Relaxed structures: AuNi on amorphous SiO2

The learned potential PET-MAD made the oxide and the electrode by melting and quenching. DFT then relaxed the atoms toward forces of 0.1 eV/Å.

A periodic stack of oxide and electrode (Au44Ni43O68Si34), relaxed in r2SCAN:
189
Lattice="10.5 0 0 0 10.5 0 0 0 25.3432" pbc="T T T"
Si 6.86 5.215 0.266
O 9.252 2.992 0.444
Si 4.123 6.353 0.406
O 3.251 5.019 0.773
Si 4.313 0.647 0.881
O 5.629 6.04 0.852
Si 0.616 7.516 0.912
O 5.657 10.202 0.857
O 8.246 10.375 0.928
O 0.891 5.925 1.008
O 9.5 7.7 0.964
O 1.198 3.247 1.247
O 3.679 7.657 1.226
O 3.03 10.231 1.227
O 8.051 5.394 1.359
Si 1.842 4.731 1.516
Si 10.206 2.748 1.726
O 4.416 1.804 2.025
Si 8.664 6.749 1.975
Si 2.94 8.838 2.022
O 1.382 8.364 2.088
O 10.069 1.188 2.254
Si 8.575 0.491 2.383
O 7.619 1.764 2.63
O 7.468 7.585 2.667
O 9.723 3.735 2.911
O 1.967 4.778 3.135
O 9.806 6.458 3.074
O 5.916 3.618 3.368
O 3.715 9.171 3.435
Si 4.729 2.444 3.495
O 8.239 9.912 3.573
Si 7.027 2.514 3.934
O 3.745 6.686 3.883
Si 7.594 8.466 4.019
O 3.353 2.845 4.246
O 5.767 1.54 4.446
Si 4.43 8.101 4.431
Si 9.71 3.735 4.53
Si 2.148 3.898 4.491
O 6.028 8.412 4.601
Si 9.938 6.697 4.654
O 8.294 2.951 4.872
O 0.727 3.182 4.892
O 1.01 7.113 4.953
O 8.733 7.768 4.999
Si 2.581 6.631 5.085
O 9.614 5.206 5.228
O 2.536 5.078 5.572
O 3.482 7.872 5.837
Au 0.337 9.107 7.146
Au 2.484 0.45 7.3
Au 6.187 1.494 7.71
Ni 3.71 8.716 7.681
Ni 6.011 9.266 7.872
Au 1.3 2.936 8.022
Au 6.87 4.261 7.969
Au 9.708 5.076 8.026
Au 8.401 10.116 7.956
Au 8.956 2.372 8.139
Au 3.367 4.816 8.19
Au 5.523 6.657 8.178
Ni 3.904 2.31 8.457
Au 8.167 7.372 8.653
Ni 0.209 0.575 8.797
Ni 0.364 7.274 8.942
Ni 4.313 10.423 9.175
Ni 1.723 9.274 9.272
Au 3.077 7.159 9.666
Ni 6.631 0.134 9.807
Ni 2.366 1.08 9.793
Ni 7.048 2.513 10.02
Ni 5.4 8.462 9.981
Ni 9.816 9.064 9.95
Au 0.976 5.186 10.207
Au 5.163 4.446 10.251
Ni 8.87 0.754 10.436
Ni 2.829 3.376 10.36
Au 8.61 4.463 10.441
Au 0.27 2.462 10.608
Ni 4.825 1.9 10.685
Ni 9.495 6.915 11.023
Au 6.725 6.437 11.194
Ni 2.952 9.604 11.176
Ni 0.706 10.475 11.22
Ni 1.169 7.873 11.357
Au 7.664 8.973 11.463
Ni 5.165 10.246 11.576
Ni 2.946 5.636 11.831
Ni 7.04 1.199 11.917
Ni 2.816 1.428 12.002
Ni 8.925 2.681 12.326
Ni 6.531 3.621 12.293
Au 4.451 7.856 12.27
Ni 1.62 3.514 12.4
Ni 4.022 3.639 12.486
Ni 0.635 5.747 12.655
Au 9.16 0.177 13.042
Au 8.621 5.305 13.035
Ni 5.051 1.672 13.094
Ni 1.49 9.488 13.234
Ni 0.894 1.314 13.438
Ni 3.696 10.246 13.408
Au 9.888 7.949 13.487
Ni 2.311 7.149 13.602
Au 7.07 7.444 13.923
Au 6.415 10.073 13.944
Au 4.71 5.758 13.952
Ni 2.894 2.295 14.212
Ni 2.398 4.706 14.193
Au 10.422 3.636 14.277
Au 7.387 2.225 14.351
Ni 4.944 3.359 14.753
Ni 0.539 6.178 15.013
Au 4.224 8.459 15.121
Ni 10.49 10.132 15.058
Au 7.074 4.899 15.218
Ni 2.328 0.173 15.254
Ni 4.652 0.947 15.332
Ni 1.535 8.369 15.38
Ni 2.845 6.246 15.9
Ni 8.654 0.759 16.087
Au 0.62 1.797 16.296
Au 8.971 8.757 16.611
Au 6.524 7.394 16.749
Au 3.284 2.685 16.835
Au 8.799 3.23 16.764
Au 9.015 6.027 16.825
Au 6.445 10.157 16.83
Au 6.16 2.433 16.943
Au 0.888 4.406 16.881
Au 5.056 5.018 16.969
Au 0.951 7.152 17.54
Au 0.97 9.862 17.478
Au 3.706 10.36 17.467
Au 3.915 7.666 17.788
Au 2.899 5.208 18.443
O 7.816 10.242 19.545
O 9.671 1.642 19.824
O 2.049 1.939 20.003
O 6.966 7.395 19.98
O 4.663 2.668 20.239
O 7.22 2.414 20.255
Si 8.214 1.136 20.376
Si 7.347 8.915 20.414
Si 0.528 1.984 20.63
O 1.638 5.757 20.577
O 6.122 4.872 20.666
Si 6.012 3.263 20.93
Si 3.324 2.22 21.011
Si 6.771 6.269 21.198
O 0.356 3.485 21.299
O 6.285 9.611 21.492
O 8.49 8.74 21.613
O 0.612 0.806 21.716
Si 1.58 4.485 21.676
O 3.397 7.39 21.741
O 8.209 5.825 21.837
Si 1.904 6.826 21.831
O 2.869 3.535 21.869
O 8.208 0.765 21.993
O 3.672 0.993 22.013
O 0.942 8.076 22.15
O 5.858 7.047 22.309
O 5.853 3.006 22.549
Si 7.609 9.82 22.496
O 1.643 5.583 22.902
Si 4.48 7.667 22.914
Si 0.568 0.623 23.296
Si 3.561 0.204 23.425
O 8.231 3.02 23.366
Si 8.764 5.9 23.362
O 4.299 9.242 23.372
Si 0.135 8.342 23.539
O 9.438 7.311 23.629
O 10.076 9.877 23.639
O 1.993 0.066 23.777
O 9.855 4.766 23.843
O 0.191 2.075 23.907
Si 6.731 2.79 23.891
O 7.278 9.451 24.029
Si 9.575 3.209 24.215
O 4.1 6.732 24.183
O 7.434 5.868 24.262
O 6.739 1.327 24.521
O 4.112 1.117 24.674
O 1.11 8.067 24.815
O 6.363 3.743 25.157
Si 6.979 10.444 25.284

A periodic stack of oxide and electrode (Au44Ni43O68Si34), relaxed in r2SCAN:
189
Lattice="10.5 0 0 0 10.5 0 0 0 27.1992" pbc="T T T"
O 7.249 7.366 0.033
O 5.659 5.228 0.317
Si 3.905 8.37 0.427
Si 5.536 3.667 0.721
O 7.059 3.117 0.815
O 9.737 3.843 0.759
Si 0.625 4.698 0.901
Si 6.252 6.564 1.012
O 7.627 9.783 1.142
O 1.952 3.811 1.189
O 5.011 7.562 1.29
O 3.203 9.424 1.415
Si 8.516 3.096 1.544
O 8.939 1.55 1.703
O 2.792 1.489 1.907
O 4.563 3.537 2.021
Si 2.999 3.067 2.172
O 0.406 5.699 2.151
Si 8.415 0.132 2.268
O 7.116 6.131 2.317
Si 2.965 0.022 2.558
O 9.668 9.739 2.724
O 8.255 3.808 2.983
O 1.678 10.069 3.399
O 7.426 0.437 3.511
Si 7.785 5.263 3.516
O 4.199 0.152 3.607
O 2.663 3.443 3.704
Si 0.194 6.189 3.674
O 0.533 7.748 3.745
Si 0.311 9.324 3.78
O 9.131 5.964 4.099
O 5.225 7.365 4.208
O 6.603 5.09 4.64
O 1.272 5.469 4.649
O 0.459 1.784 4.81
Si 2.49 4.455 4.947
Si 7.188 0.29 5.101
Si 5.33 5.977 5.099
Si 4.291 0.334 5.215
O 3.928 5.192 5.22
O 10.343 9.751 5.273
O 6.961 9.189 5.4
O 5.768 1.006 5.513
Si 5.595 8.326 5.501
Si 10.091 0.761 5.808
O 3.02 1.126 5.787
O 4.363 9.32 5.835
O 8.473 0.937 5.875
Si 1.63 1.949 5.997
O 2.061 3.499 6.197
O 5.73 6.941 6.434
O 0.6 1.181 7.063
Au 4.66 3.335 8.084
Au 7.522 3.354 8.23
Ni 5.893 1.022 8.355
Ni 5.981 7.106 8.405
Au 4.393 9.302 8.778
Au 3.582 5.925 8.853
Au 8.254 5.992 8.943
Au 0.722 6.485 9.028
Ni 6.965 9.378 9.023
Au 9.519 9.682 9.24
Au 10.112 3.965 9.472
Ni 7.98 1.233 9.605
Ni 5.861 5.049 9.82
Ni 3.892 1.168 9.865
Au 1.792 10.018 9.963
Ni 5.973 2.568 10.148
Au 1.549 2.282 10.403
Ni 3.853 3.515 10.469
Ni 5.34 7.605 10.488
Ni 7.951 7.922 10.538
Ni 6.055 0.22 10.624
Ni 1.866 4.873 10.617
Ni 2.771 7.64 10.571
Ni 7.852 3.936 10.745
Ni 9.5 2.108 11.237
Au 0.134 8.035 11.204
Ni 4.098 9.665 11.261
Ni 4.103 5.669 11.394
Ni 9.209 5.893 11.454
Ni 8.293 10.245 11.456
Ni 7.275 1.852 11.967
Ni 4.793 1.723 12.064
Au 6.742 6.159 12.095
Ni 6.406 8.913 12.112
Ni 5.662 3.855 12.169
Ni 2.627 0.898 12.28
Au 0.156 0.083 12.405
Au 0.201 4.058 12.535
Ni 2.833 3.637 12.557
Ni 2.321 8.998 12.608
Ni 4.344 7.711 12.686
Au 1.952 6.347 12.761
Ni 8.581 8.124 12.838
Ni 8.089 3.968 13.025
Ni 9.098 1.823 13.622
Au 4.732 10.196 13.656
Ni 1.076 2.005 13.82
Au 4.45 5.453 13.896
Au 7.668 10.233 14.023
Au 9.274 6.06 14.108
Au 0.394 8.28 14.127
Ni 3.608 2.071 14.163
Au 6.447 2.353 14.311
Au 6.432 7.632 14.483
Au 2.194 10.416 14.892
Ni 10.107 0.099 15.046
Au 1.99 4.01 15.08
Au 9.623 3.605 15.328
Au 7.055 4.933 15.451
Au 2.346 6.775 15.504
Ni 8.738 8.276 15.581
Ni 8.248 1.338 15.977
Au 4.595 3.695 15.983
Au 4.374 8.756 15.98
Au 4.893 0.951 16.198
Ni 0.908 1.907 16.299
Ni 4.786 6.249 16.312
Ni 6.906 9.605 16.389
Au 0.591 8.37 16.944
Au 9.478 6.081 17
Ni 6.914 7.091 16.99
Ni 6.678 2.793 17.122
Ni 0.69 4.133 17.35
Ni 2.876 2.71 17.555
Au 2.346 0.12 17.72
Au 10.002 0.254 17.725
Au 2.822 5.265 17.89
Au 9.113 2.87 18.065
Au 3.012 7.997 18.262
Au 8.513 8.527 18.266
Au 7.355 0.688 18.435
Au 7.424 4.931 18.426
Au 5.697 8.971 18.645
Ni 0.981 2.128 18.666
Au 4.96 3.665 18.916
Au 5.177 6.37 18.905
Au 4.645 1.017 18.95
O 0.338 7.659 20.039
O 1.246 2.231 20.639
O 0.75 5.008 20.827
O 2.005 9.984 21.006
Si 0.241 6.49 21.227
Si 0.937 8.728 21.17
Si 0.63 3.536 21.495
Si 1.92 1.02 21.6
O 9.601 3.177 21.756
O 10.088 9.411 21.76
O 9.27 6.352 21.907
O 3.246 1.788 22.168
O 1.254 7.43 22.175
O 7.047 3.061 22.401
O 4.124 7.117 22.499
O 6.927 7.517 22.608
O 8.689 0.834 22.662
Si 8.531 2.422 22.684
O 0.863 0.902 22.835
O 1.492 3.575 22.874
O 3.906 4.483 22.888
Si 10.025 10.485 22.952
Si 3.033 3.124 23.128
Si 8.229 6.672 23.11
Si 5.471 7.627 23.315
Si 3.864 5.93 23.644
O 7.604 5.343 23.759
Si 7.182 3.815 23.878
O 5.292 9.12 23.888
O 8.55 2.968 24.247
O 8.996 7.445 24.296
O 10.054 9.832 24.406
O 5.215 6.444 24.462
O 3.392 2.646 24.626
O 2.632 5.934 24.697
O 5.907 3.516 24.784
O 5.319 0.916 25.091
Si 9.964 8.407 25.151
Si 4.836 2.424 25.32
O 0.919 7.765 25.327
Si 5.54 9.841 25.31
O 7.059 9.579 25.789
Si 1.849 6.614 25.956
O 4.545 9.232 26.419
O 9.368 8.699 26.625
O 0.93 5.523 26.736
O 4.706 2.759 26.878
O 2.861 7.299 27.016
Si 7.817 8.864 27.025

A periodic stack of oxide and electrode (Au44Ni43O68Si34), relaxed in r2SCAN:
189
Lattice="10.5 0 0 0 10.5 0 0 0 28.0061" pbc="T T T"
O 5.963 1.897 0.138
O 8.883 8.723 0.755
Si 10.277 7.897 0.866
O 3.864 0.662 1.109
Si 7.414 9.289 1.07
O 0.74 8.983 1.53
Si 6.532 1.725 1.638
O 7.307 0.306 1.726
O 0 6.534 1.747
O 6.876 8.15 2.059
O 7.165 3.158 2.186
O 1.661 0.695 2.256
O 2.649 6.363 2.336
O 4.871 4.762 2.436
Si 3.237 1.034 2.584
O 5.23 1.999 2.691
Si 0.695 10.033 2.732
Si 1.111 5.987 2.814
Si 5.775 3.551 3.027
O 1.057 4.381 3.029
Si 4.015 5.981 3.141
O 9.736 0.125 3.214
O 2.839 2.474 3.303
O 5.016 7.207 3.446
Si 6.538 7.746 3.557
O 3.815 10.431 3.655
Si 1.498 3.133 3.977
O 1.295 9.298 4.037
O 0.744 6.635 4.248
O 0.121 2.317 4.26
O 7.515 6.646 4.291
O 6.752 9.091 4.447
Si 9.645 1.053 4.573
O 5.96 3.826 4.583
O 3.494 5.535 4.583
O 8.099 1.46 4.972
Si 4.098 10.424 5.254
O 5.222 1.115 5.413
O 2.066 3.537 5.458
Si 1.179 9.701 5.594
O 10.389 0.193 5.763
Si 0.581 6.762 5.842
Si 2.95 4.814 5.9
Si 7.873 6.495 5.896
Si 6.765 1.337 5.97
O 4.812 9.143 6.016
O 2.599 10.463 5.953
O 9.492 6.393 6.148
Si 6.456 9.09 6.058
Si 5.928 4.077 6.191
O 0.903 8.283 6.343
O 7.022 5.24 6.476
O 1.784 5.831 6.522
O 7.207 7.792 6.649
O 4.373 4.414 6.661
O 6.573 2.711 6.82
O 7.041 10.435 6.76
Au 2.523 0.439 8.761
Au 3.885 8.613 8.902
Au 2.223 6.345 9.023
Au 10.44 9.864 9.049
Au 9.442 4.545 9.285
Au 9.556 1.874 9.371
Au 1.548 3.598 9.469
Ni 4.811 6.298 9.544
Au 10.04 7.147 9.491
Au 7.348 6.301 9.743
Au 7.959 9.015 9.836
Au 5.897 0.328 10.019
Au 3.891 2.221 10.373
Au 5.913 4.109 10.415
Ni 5.625 8.187 10.72
Ni 3.454 4.842 10.812
Au 1.27 1.215 11.048
Ni 3.346 7.232 11.152
Au 1.155 8.593 11.224
Ni 1.067 5.717 11.253
Au 7.703 2.244 11.395
Au 3.602 9.882 11.445
Ni 10.196 3.393 11.497
Ni 9.149 5.576 11.714
Au 9.432 0.093 11.906
Ni 9.298 8.01 12.011
Ni 2.02 3.524 12.096
Ni 7.011 9.799 12.143
Ni 7.169 7.188 12.174
Ni 5.026 6.106 12.275
Ni 5.251 1.101 12.467
Ni 4.492 3.475 12.571
Ni 6.962 4.854 12.715
Ni 2.945 1.587 12.987
Ni 2.771 5.64 12.999
Ni 5.256 8.431 13.105
Ni 0.626 7.117 13.315
Ni 2.782 8.044 13.257
Ni 1.457 10.191 13.25
Ni 8.909 3.804 13.447
Ni 0.455 4.827 13.385
Au 0.245 1.98 13.716
Ni 8.865 6.381 13.865
Au 6.76 2.486 13.956
Ni 7.752 8.588 14.006
Ni 10.053 9.079 14.042
Ni 3.766 10.094 14.02
Ni 8.491 0.432 14.266
Ni 6.397 6.707 14.338
Ni 6.109 10.36 14.302
Au 4.747 4.799 14.65
Ni 4.45 1.936 14.768
Au 2.29 3.606 14.765
Ni 7.495 4.748 15.111
Ni 1.887 6.239 15.12
Ni 2.232 0.964 15.226
Ni 1.78 8.972 15.258
Au 4.077 7.614 15.375
Ni 9.964 5.042 15.584
Ni 0.035 0.218 15.732
Ni 10.445 7.465 15.72
Au 8.955 2.627 15.812
Ni 6.407 8.583 16.042
Ni 8.212 6.834 16.086
Ni 8.722 9.191 16.051
Au 4.422 10.332 16.422
Au 7.106 0.632 16.518
Ni 0.836 2.36 16.652
Au 5.98 3.175 16.658
Au 5.87 6.058 16.856
Au 3.319 2.408 17.217
Au 1.721 4.775 17.283
Ni 8.129 4.637 17.373
Au 2.07 7.585 17.51
Au 1.883 10.446 17.668
Au 9.973 6.23 18.107
Au 10.088 8.872 18.136
Au 9.655 0.989 18.157
Au 7.48 7.885 18.426
Au 4.657 8.234 18.384
Au 10.114 3.582 18.649
Au 3.902 5.582 18.736
Au 4.511 0.395 19.086
Au 7.532 2.692 19.096
Au 7.25 10.479 19.183
Au 4.836 3.09 19.353
Au 6.696 5.319 19.372
O 10.303 9.121 20.67
O 2.66 8.342 21.201
O 8.273 7.6 21.532
Si 1.247 9.066 21.528
O 1.626 0.132 21.641
O 5.487 8.154 21.723
O 3.903 6.143 21.882
Si 9.425 8.656 22.006
Si 3.912 7.753 22.058
O 6.474 5.724 22.176
Si 6.823 7.327 22.244
O 2.205 2.505 22.543
O 4.488 3.827 22.806
Si 5.004 5.348 22.784
O 0.394 8.323 22.756
Si 1.723 1.025 22.958
O 8.643 9.618 23.082
Si 3.036 3.527 23.48
O 3.641 8.066 23.639
O 2.176 4.876 23.814
O 7.049 7.729 23.8
O 0.38 0.952 23.929
O 2.631 0.268 24.12
O 5.012 5.956 24.299
Si 7.931 8.948 24.403
O 3.314 2.818 24.897
Si 4.185 7.216 24.926
Si 1.324 0.297 25.137
O 0.546 6.554 25.096
O 6.914 9.902 25.231
Si 1.802 5.537 25.268
O 9.066 8.325 25.372
O 0.945 9.327 25.665
O 2.998 6.517 25.779
Si 0.074 7.946 25.818
O 4.998 8.194 25.911
O 1.489 1.452 26.28
Si 2.43 2.8 26.251
O 1.642 4.242 26.287
Si 5.766 9.549 26.347
O 4.689 0.25 26.588
O 3.516 2.594 27.424
O 0.166 7.531 27.369
O 6.525 9.286 27.743
Si 4.474 1.337 27.783
